Relaxed surfaces of PtPbF6 (R-3)

Miller indices refer to the conventional cell with roughly a = 7.2 Å, c = 7.1 Å. A slab's termination, or an adsorbate's site, needn't be the most stable one. Unless it was free, the lattice is the bulk crystal's, which may come from another functional.

A (11-20) slab (18 F, 3 Pb and 3 Pt atoms), relaxed in r2SCAN+rVV10:
24
Lattice="4.7844 0 0 -1.3064 6.1501 0 0 0 24.5542" pbc="T T F"
F 2.494 5.206 7.363
F 1.405 0.685 7.659
F 3.97 1.795 8.318
Pt 4.728 0.04 8.734
Pb 1.832 3.049 8.862
F -0.612 4.428 9.107
F 1.928 5.576 9.856
F 0.915 0.995 10.16
F 3.184 2.224 10.813
F 0.909 3.61 11.255
F 3.524 4.88 11.895
Pb 2.392 0 12.277
Pt -0.653 3.075 12.277
F -0.046 1.27 12.659
F 2.569 2.54 13.299
F 0.294 3.926 13.741
F 2.563 5.155 14.395
F 1.55 0.574 14.699
F 4.09 1.722 15.447
Pb 1.646 3.101 15.692
Pt -1.25 6.11 15.821
F -0.492 4.355 16.236
F 2.073 5.466 16.895
F 0.984 0.944 17.191

A (10-10) slab (30 F, 5 Pb and 5 Pt atoms), relaxed in r2SCAN+rVV10:
40
Lattice="7.0654 0 0 0 7.2132 0 0 0 25.6618" pbc="T T F"
F 1.24 3.34 7.361
F 5.768 4.702 7.802
F 5.827 2.253 8.407
Pt 0.008 3.678 8.79
Pb 3.65 3.544 8.926
F 1.247 5.159 9.182
F 6.116 6.902 9.407
F 3.579 1.081 9.607
F 1.283 2.558 9.791
F 3.588 5.774 10.244
F 5.804 4.023 10.271
Pt 4.77 0.032 10.74
Pb 1.127 7.136 10.842
F 5.942 1.502 11.215
F 3.561 3.174 11.371
F 1.122 4.697 11.802
F 5.978 6.203 11.856
F 3.446 0.374 12.148
F 1.087 2.171 12.516
Pt 2.355 3.607 12.831
Pb 5.888 3.607 12.831
F 3.623 5.042 13.146
F 1.264 6.839 13.514
F 5.797 1.01 13.806
F 3.589 2.516 13.86
F 1.149 4.039 14.29
F 5.833 5.711 14.447
Pb 3.583 0.077 14.82
Pt 7.006 7.181 14.922
F 1.122 1.439 15.418
F 5.972 3.19 15.39
F 3.427 4.656 15.87
F 1.131 6.132 16.055
F 5.66 0.311 16.255
F 3.463 2.054 16.479
Pb 1.061 3.669 16.736
Pt 4.702 3.535 16.871
F 5.949 4.96 17.255
F 6.007 2.511 17.86
F 3.471 3.873 18.301

A (11-20) slab (30 F, 5 Pb and 5 Pt atoms), relaxed in r2SCAN+rVV10 with the first 14 atoms held:
40
Lattice="4.7844 0 0 -1.3064 6.1501 0 0 0 31.7675" pbc="T T F"
F 0 1.272 12.676
F 2.583 2.517 13.339
F 0.295 3.973 13.738
F 2.53 5.252 14.423
F 1.549 0.558 14.822
F 4.131 1.803 15.485
Pt 0 0 15.884
Pb 1.739 3.075 15.884
F -0.653 4.347 16.282
F 1.929 5.592 16.946
F 0.948 0.898 17.344
F 3.183 2.177 18.03
F 0.895 3.633 18.428
F 3.478 4.878 19.092
F 2.491 5.197 7.383
F 1.404 0.672 7.682
F 3.97 1.786 8.341
Pt 4.724 0.029 8.753
Pb 1.84 3.036 8.898
F -0.619 4.417 9.129
F 1.92 5.57 9.872
F 0.916 0.979 10.18
F 3.182 2.191 10.854
F 0.901 3.617 11.269
F 3.491 4.861 11.922
Pt -0.649 3.069 12.309
Pb 1.059 6.148 12.265
Pb 2.419 0.002 19.502
Pt 4.127 3.081 19.459
F -0.013 1.289 19.846
F 2.577 2.533 20.498
F 0.296 3.959 20.914
F 2.562 5.171 21.587
F 1.558 0.58 21.895
F 4.097 1.734 22.639
Pb 1.638 3.114 22.869
Pt -1.246 6.121 23.014
F -0.492 4.364 23.427
F 2.074 5.479 24.086
F 0.987 0.953 24.384
